Relaxed point defects in YHf3N4 (P63/mmc)

Each is one defect in a periodic cell, named by the atoms that it adds and removes. Nearby atoms may have rearranged, and its site needn't be the most stable one. Unless it was free, the lattice is the bulk crystal's, which may come from another functional.

Mn in place of one N atom (Hf42MnN55Y14), relaxed in r2SCAN:
112
Lattice="6.4849 5.6161 0 1.6212 -8.4242 0 -14.5911 -8.4242 -21.4892" pbc="T T T"
N -8.144 -12.24 -20.198
N -11.308 -12.103 -20.199
N -12.934 -9.432 -20.199
N -9.805 -9.355 -20.196
Mn -6.486 -9.362 -20.216
N -11.272 -6.554 -20.199
N -8.144 -6.484 -20.201
Hf -9.74 -13.111 -18.859
Hf -9.72 -7.497 -18.857
Hf -8.107 -4.667 -18.857
Hf -11.349 -10.298 -18.848
Hf -8.124 -10.297 -18.823
Hf -4.855 -10.307 -18.823
Hf -6.48 -7.474 -18.822
N -9.724 -5.616 -17.664
N -9.759 -11.262 -17.642
N -6.486 -11.29 -17.596
N -11.309 -8.44 -17.642
N -8.153 -8.392 -17.593
N -4.811 -8.401 -17.593
N -6.491 -5.573 -17.643
Y -8.108 -12.168 -16.094
Y -9.717 -9.37 -16.079
Y -6.485 -9.36 -16.098
Y -3.236 -9.363 -16.092
Y -4.876 -6.556 -16.08
Y -8.108 -6.549 -16.093
Y -6.478 -3.732 -16.08
N -6.486 -11.239 -14.527
N -8.109 -8.421 -14.526
N -4.858 -8.421 -14.526
N -9.726 -5.615 -14.531
N -6.488 -5.61 -14.531
N -3.246 -5.622 -14.53
N -4.857 -2.806 -14.53
Hf -4.864 -10.293 -13.348
Hf -6.488 -7.489 -13.347
Hf -3.241 -7.488 -13.348
Hf -8.106 -4.68 -13.345
Hf -4.863 -4.679 -13.348
Hf -1.618 -4.68 -13.347
Hf -3.244 -1.872 -13.346
N -6.486 -9.361 -12.033
N -3.24 -9.361 -12.025
N -4.868 -6.552 -12.024
N -1.626 -6.55 -12.023
N -6.483 -3.742 -12.024
N -3.241 -3.746 -12.023
N -1.617 -0.932 -12.024
Hf -4.864 -8.428 -10.743
Hf -1.62 -8.424 -10.74
Hf -6.485 -5.612 -10.736
Hf -3.245 -5.615 -10.74
Hf 0.001 -5.612 -10.743
Hf -4.862 -2.808 -10.738
Hf -1.62 -2.808 -10.743
N -4.864 -10.294 -9.451
N -3.243 -7.488 -9.453
N -0.002 -7.491 -9.452
N -4.861 -4.68 -9.452
N -1.624 -4.682 -9.451
N -3.242 -1.87 -9.451
N -0.001 -1.87 -9.452
Hf -3.245 -9.361 -8.13
Hf -4.866 -6.551 -8.131
Hf -1.619 -6.553 -8.129
Hf 1.621 -6.552 -8.137
Hf -3.245 -3.745 -8.128
Hf -0.001 -3.745 -8.129
Hf -1.623 -0.936 -8.125
N -1.623 -8.423 -6.952
N -3.245 -5.617 -6.951
N -1.622 -2.808 -6.954
N 1.621 -2.808 -6.951
N -0.002 -5.615 -6.949
N 3.242 -5.616 -6.95
N -0.002 0.002 -6.949
Y 0.003 -7.487 -5.391
Y -1.623 -4.68 -5.394
Y 1.618 -4.684 -5.391
Y -3.246 -1.87 -5.395
Y 0.002 -1.872 -5.394
Y 3.24 -1.87 -5.398
Y 1.617 0.939 -5.388
N -0.002 -5.622 -3.835
N 3.236 -5.611 -3.836
N -1.622 -2.807 -3.836
N 1.622 -2.81 -3.838
N 4.864 -2.806 -3.839
N 0.003 0.002 -3.833
N 3.242 0.002 -3.837
Hf 0.002 -3.754 -2.665
Hf -1.613 -0.93 -2.665
Hf 3.233 1.873 -2.667
Hf 1.624 -6.553 -2.608
Hf 3.235 -3.743 -2.644
Hf 1.628 -0.93 -2.642
Hf 4.867 -0.945 -2.642
N 1.62 -4.626 -1.372
N 6.439 -1.901 -1.376
N 1.67 0.911 -1.376
N 4.897 -4.654 -1.328
N 0.005 -1.913 -1.329
N 3.242 -1.874 -1.306
N 4.827 0.951 -1.328
Hf 3.28 -5.612 -0.037
Hf 1.635 -2.835 -0.003
Hf 4.883 -2.784 0.001
Hf -0.013 -0.038 -0.04
Hf 3.217 0.005 -0.004
Hf 6.462 0.025 -0.04
Hf 4.865 2.808 -0.011

Ir in place of one Y atom (Hf42IrN56Y13), relaxed in r2SCAN:
112
Lattice="6.4849 5.6161 0 1.6212 -8.4242 0 -14.5911 -8.4242 -21.4892" pbc="T T T"
Hf -11.328 -14.037 -21.481
Hf -12.969 -11.218 -21.478
Hf -9.722 -11.231 -21.484
Hf -11.339 -8.423 -21.479
Hf -8.103 -8.404 -21.466
Hf -9.711 -5.615 -21.474
Hf -8.091 -2.805 -21.467
N -11.337 -12.161 -20.192
N -8.089 -12.14 -20.185
N -12.967 -9.353 -20.179
N -9.711 -9.366 -20.176
N -6.491 -9.359 -20.177
N -11.33 -6.551 -20.189
N -8.091 -6.553 -20.171
Hf -9.694 -13.092 -18.892
Hf -11.358 -10.298 -18.871
Hf -4.857 -10.269 -18.878
Hf -9.748 -7.477 -18.875
Hf -6.451 -7.498 -18.877
Hf -8.103 -4.709 -18.877
Hf -8.091 -10.286 -18.826
N -4.799 -8.388 -17.751
N -9.751 -11.246 -17.683
N -6.462 -11.196 -17.657
N -11.37 -8.418 -17.666
N -8.063 -8.426 -17.652
N -9.726 -5.63 -17.665
N -6.487 -5.632 -17.66
Y -8.141 -12.195 -16.116
Ir -7.074 -9.7 -16.114
Y -9.776 -9.38 -16.117
Y -3.323 -9.346 -16.116
Y -8.094 -6.6 -16.116
Y -4.891 -6.635 -16.117
Y -6.522 -3.721 -16.117
N -6.463 -11.197 -14.577
N -8.067 -8.426 -14.577
N -9.725 -5.632 -14.57
N -6.485 -5.633 -14.572
N -3.266 -5.629 -14.551
N -4.886 -2.8 -14.565
N -4.8 -8.389 -14.482
Hf -8.089 -10.288 -13.409
Hf -4.855 -10.268 -13.353
Hf -6.452 -7.496 -13.357
Hf -8.103 -4.708 -13.356
Hf -4.873 -4.682 -13.361
Hf -3.263 -1.859 -13.356
Hf -3.209 -7.475 -13.343
N -6.491 -9.359 -12.055
N -3.225 -3.751 -12.057
N -6.482 -3.736 -12.055
N -1.605 -0.935 -12.062
N -3.224 -9.357 -12.044
N -4.851 -6.545 -12.039
N -1.605 -6.521 -12.046
Hf -4.842 -8.423 -10.752
Hf -1.604 -8.426 -10.759
Hf -6.484 -5.599 -10.755
Hf 0.014 -5.614 -10.764
Hf -4.855 -2.806 -10.752
Hf -1.618 -2.789 -10.767
Hf -3.236 -5.612 -10.748
N -4.856 -10.29 -9.45
N -4.854 -4.678 -9.452
N -1.609 -4.667 -9.46
N 0.014 -1.87 -9.456
N -3.23 -7.48 -9.447
N 0.006 -7.48 -9.447
N -3.232 -1.868 -9.448
Hf -3.233 -9.352 -8.13
Hf -4.857 -6.543 -8.125
Hf -1.61 -6.547 -8.126
Hf 1.633 -6.546 -8.129
Hf -3.234 -3.739 -8.127
Hf 0.008 -3.741 -8.121
Hf -1.612 -0.93 -8.126
N -1.611 -8.418 -6.943
N -3.235 -5.61 -6.945
N 0.009 -5.609 -6.945
N 3.252 -5.607 -6.944
N -1.613 -2.8 -6.946
N 1.63 -2.802 -6.948
N 0.006 0.006 -6.943
Y 0.008 -7.478 -5.374
Y -1.613 -4.671 -5.37
Y 1.63 -4.674 -5.37
Y -3.235 -1.866 -5.372
Y 0.011 -1.866 -5.369
Y 3.252 -1.864 -5.373
Y 1.628 0.942 -5.371
N 0.008 -5.608 -3.796
N 3.251 -5.609 -3.798
N -1.612 -2.799 -3.798
N 1.628 -2.801 -3.799
N 4.873 -2.802 -3.797
N 0.008 0.006 -3.797
N 3.252 0.008 -3.8
Hf 1.63 -6.547 -2.621
Hf 0.01 -3.738 -2.616
Hf 3.25 -3.736 -2.616
Hf -1.61 -0.931 -2.616
Hf 1.635 -0.929 -2.616
Hf 4.873 -0.929 -2.617
Hf 3.253 1.882 -2.612
N 1.636 -4.68 -1.286
N 4.879 -4.671 -1.297
N 0.007 -1.86 -1.296
N 3.253 -1.867 -1.292
N 6.498 -1.859 -1.283
N 1.628 0.941 -1.292
N 4.873 0.939 -1.295

Ir in place of one Hf atom (Hf41IrN56Y14), relaxed in r2SCAN:
112
Lattice="6.4849 5.6161 0 1.6212 -8.4242 0 -14.5911 -8.4242 -21.4892" pbc="T T T"
Hf -11.374 -14.103 -21.466
Ir -13.748 -8.434 -21.477
N -11.362 -12.187 -20.206
N -9.719 -9.361 -20.19
N -11.307 -6.527 -20.195
N -8.095 -6.538 -20.206
N -8.242 -12.226 -20.138
N -6.566 -9.21 -20.117
N -12.864 -9.517 -20.014
Hf -8.088 -10.309 -18.92
Hf -4.893 -10.307 -18.926
Hf -9.723 -7.486 -18.863
Hf -8.134 -4.643 -18.901
Hf -9.75 -13.129 -18.809
Hf -11.323 -10.314 -18.808
Hf -6.492 -7.456 -18.812
N -9.715 -11.241 -17.665
N -6.477 -11.232 -17.691
N -4.894 -8.452 -17.675
N -11.351 -8.42 -17.674
N -8.109 -8.42 -17.671
N -9.725 -5.616 -17.672
N -6.494 -5.605 -17.65
Y -8.107 -12.166 -16.115
Y -9.722 -9.362 -16.098
Y -6.499 -9.369 -16.119
Y -3.249 -9.366 -16.103
Y -4.867 -6.556 -16.086
Y -8.113 -6.545 -16.097
Y -6.484 -3.74 -16.111
N -6.49 -11.234 -14.54
N -8.109 -8.423 -14.541
N -4.868 -8.427 -14.54
N -9.731 -5.616 -14.54
N -6.492 -5.618 -14.538
N -3.244 -5.617 -14.54
N -4.868 -2.807 -14.544
Hf -4.87 -10.297 -13.358
Hf -6.493 -7.491 -13.363
Hf -3.242 -7.488 -13.366
Hf -8.109 -4.678 -13.356
Hf -4.871 -4.674 -13.363
Hf -1.625 -4.682 -13.357
Hf -3.249 -1.874 -13.36
N -6.49 -9.361 -12.036
N -3.247 -9.356 -12.036
N -4.87 -6.553 -12.036
N -1.63 -6.551 -12.035
N -6.49 -3.744 -12.033
N -3.248 -3.742 -12.035
N -1.626 -0.936 -12.033
Hf -4.871 -8.425 -10.741
Hf -1.627 -8.421 -10.743
Hf -6.49 -5.614 -10.74
Hf -3.25 -5.613 -10.744
Hf -0.008 -5.616 -10.745
Hf -4.871 -2.808 -10.746
Hf -1.625 -2.808 -10.744
N -4.871 -10.294 -9.452
N -3.248 -7.487 -9.454
N -0.008 -7.486 -9.452
N -4.871 -4.679 -9.453
N -1.627 -4.679 -9.451
N -3.252 -1.872 -9.454
N -0.009 -1.87 -9.453
Hf -3.249 -9.356 -8.126
Hf -1.628 -6.553 -8.125
Hf 1.614 -6.553 -8.133
Hf -4.873 -6.549 -8.13
Hf -3.257 -3.743 -8.129
Hf -0.006 -3.738 -8.124
Hf -1.627 -0.935 -8.132
N -1.63 -8.421 -6.946
N -3.252 -5.613 -6.948
N -0.005 -5.617 -6.948
N 3.234 -5.611 -6.948
N -1.63 -2.803 -6.948
N 1.613 -2.806 -6.942
N -0.008 0.004 -6.948
Y -0.014 -7.494 -5.374
Y -1.63 -4.679 -5.4
Y 1.615 -4.68 -5.388
Y -3.249 -1.863 -5.391
Y -0.007 -1.867 -5.37
Y 3.224 -1.866 -5.385
Y 1.603 0.941 -5.369
N -0.011 -5.635 -3.831
N 3.232 -5.6 -3.829
N -1.619 -2.792 -3.824
N 1.616 -2.794 -3.8
N 4.856 -2.811 -3.811
N -0.002 -0.002 -3.8
N 3.204 0.014 -3.827
Hf -0.004 -3.774 -2.675
Hf 4.829 -0.933 -2.681
Hf 3.254 1.9 -2.674
Hf 1.59 -6.577 -2.594
Hf 3.242 -3.745 -2.62
Hf -1.599 -0.911 -2.579
Hf 1.587 -0.923 -2.559
N 1.7 1.1 -1.467
N -0.075 -2.022 -1.371
N 1.631 -4.66 -1.277
N 4.847 -4.681 -1.287
N 3.284 -1.885 -1.294
N 6.359 -1.832 -1.349
N 4.875 0.935 -1.298
Hf 1.577 -2.75 -0.007
Hf 4.916 -2.803 0.001
Hf 3.364 -0.005 -0.008
Hf 6.536 -0.044 -0.012
Hf 4.873 2.882 0

Ir in place of one N atom (Hf42IrN55Y14), relaxed in r2SCAN:
112
Lattice="6.4849 5.6161 0 1.6212 -8.4242 0 -14.5911 -8.4242 -21.4892" pbc="T T T"
N -8.133 -12.211 -20.188
N -11.319 -12.12 -20.193
N -12.943 -9.416 -20.197
N -9.785 -9.355 -20.193
Ir -6.484 -9.362 -20.235
N -11.298 -6.558 -20.188
N -8.127 -6.503 -20.19
Hf -9.743 -13.128 -18.867
Hf -11.348 -10.296 -18.871
Hf -9.701 -7.493 -18.862
Hf -8.122 -4.653 -18.862
Hf -8.197 -10.35 -18.74
Hf -6.488 -7.383 -18.741
Hf -6.391 -1.918 -18.737
N -9.724 -5.615 -17.655
N -9.764 -11.266 -17.619
N -6.483 -11.269 -17.606
N -11.3 -8.441 -17.618
N -8.135 -8.401 -17.603
N -4.83 -8.408 -17.602
N -6.493 -5.565 -17.62
Y -8.104 -12.175 -16.068
Y -9.726 -9.36 -16.067
Y -6.485 -9.358 -16.096
Y -3.23 -9.355 -16.068
Y -4.862 -6.553 -16.065
Y -8.115 -6.548 -16.069
Y -6.482 -3.744 -16.067
N -6.485 -11.236 -14.514
N -8.107 -8.42 -14.513
N -4.858 -8.423 -14.513
N -9.726 -5.616 -14.521
N -6.485 -5.613 -14.517
N -3.244 -5.619 -14.517
N -4.859 -2.807 -14.516
Hf -4.865 -10.293 -13.344
Hf -6.485 -7.49 -13.34
Hf -3.237 -7.487 -13.331
Hf -8.108 -4.683 -13.331
Hf -4.863 -4.679 -13.334
Hf -1.618 -4.678 -13.341
Hf -3.244 -1.869 -13.329
N -6.486 -9.361 -12.023
N -3.245 -9.363 -12.02
N -4.868 -6.55 -12.018
N -1.625 -6.549 -12.019
N -6.482 -3.741 -12.018
N -3.24 -3.747 -12.019
N -1.614 -0.935 -12.02
Hf -4.862 -8.426 -10.74
Hf -1.621 -8.426 -10.734
Hf -6.488 -5.616 -10.732
Hf -3.241 -5.617 -10.737
Hf 0.001 -5.616 -10.739
Hf -4.86 -2.805 -10.733
Hf -1.624 -2.806 -10.739
N -4.865 -10.295 -9.451
N -3.244 -7.487 -9.45
N -0.001 -7.487 -9.45
N -4.864 -4.682 -9.453
N -1.622 -4.681 -9.451
N 0.002 -1.873 -9.452
N -3.242 -1.871 -9.449
Hf -3.244 -9.362 -8.133
Hf -4.866 -6.551 -8.129
Hf -1.619 -6.554 -8.131
Hf 1.621 -6.553 -8.135
Hf -3.245 -3.742 -8.132
Hf -0.003 -3.745 -8.132
Hf -1.623 -0.938 -8.133
N -1.624 -8.422 -6.956
N -3.244 -5.619 -6.957
N -0.004 -5.617 -6.951
N 3.241 -5.614 -6.951
N -1.622 -2.809 -6.954
N 1.621 -2.808 -6.956
N 0 0 -6.952
Y 0.006 -7.491 -5.402
Y -1.623 -4.679 -5.406
Y 1.614 -4.685 -5.405
Y -3.244 -1.873 -5.405
Y -0.002 -1.874 -5.405
Y 3.239 -1.872 -5.402
Y 1.618 0.942 -5.401
N -1.623 -2.809 -3.862
N 1.626 -2.81 -3.854
N 4.862 -2.802 -3.856
N 3.238 -0.004 -3.855
N -0.005 -5.624 -3.845
N 3.235 -5.612 -3.846
N 0.005 0 -3.844
Hf 0.008 -3.737 -2.669
Hf 3.231 -3.744 -2.668
Hf -1.632 -0.932 -2.668
Hf 1.628 -0.927 -2.665
Hf 4.867 -0.95 -2.666
Hf 3.244 1.859 -2.669
Hf 1.623 -6.552 -2.613
N 1.623 -4.647 -1.373
N 4.913 -4.638 -1.364
N 0.012 -1.939 -1.364
N 6.455 -1.886 -1.376
N 1.65 0.918 -1.376
N 4.803 0.956 -1.363
N 3.242 -1.872 -1.312
Hf 3.38 -5.531 -0.113
Hf 0.005 -0.165 -0.113
Hf 6.342 0.073 -0.115
Hf 1.639 -2.861 -0.003
Hf 4.903 -2.771 0.001
Hf 3.194 0.018 -0.004
Hf 4.864 2.809 -0.008
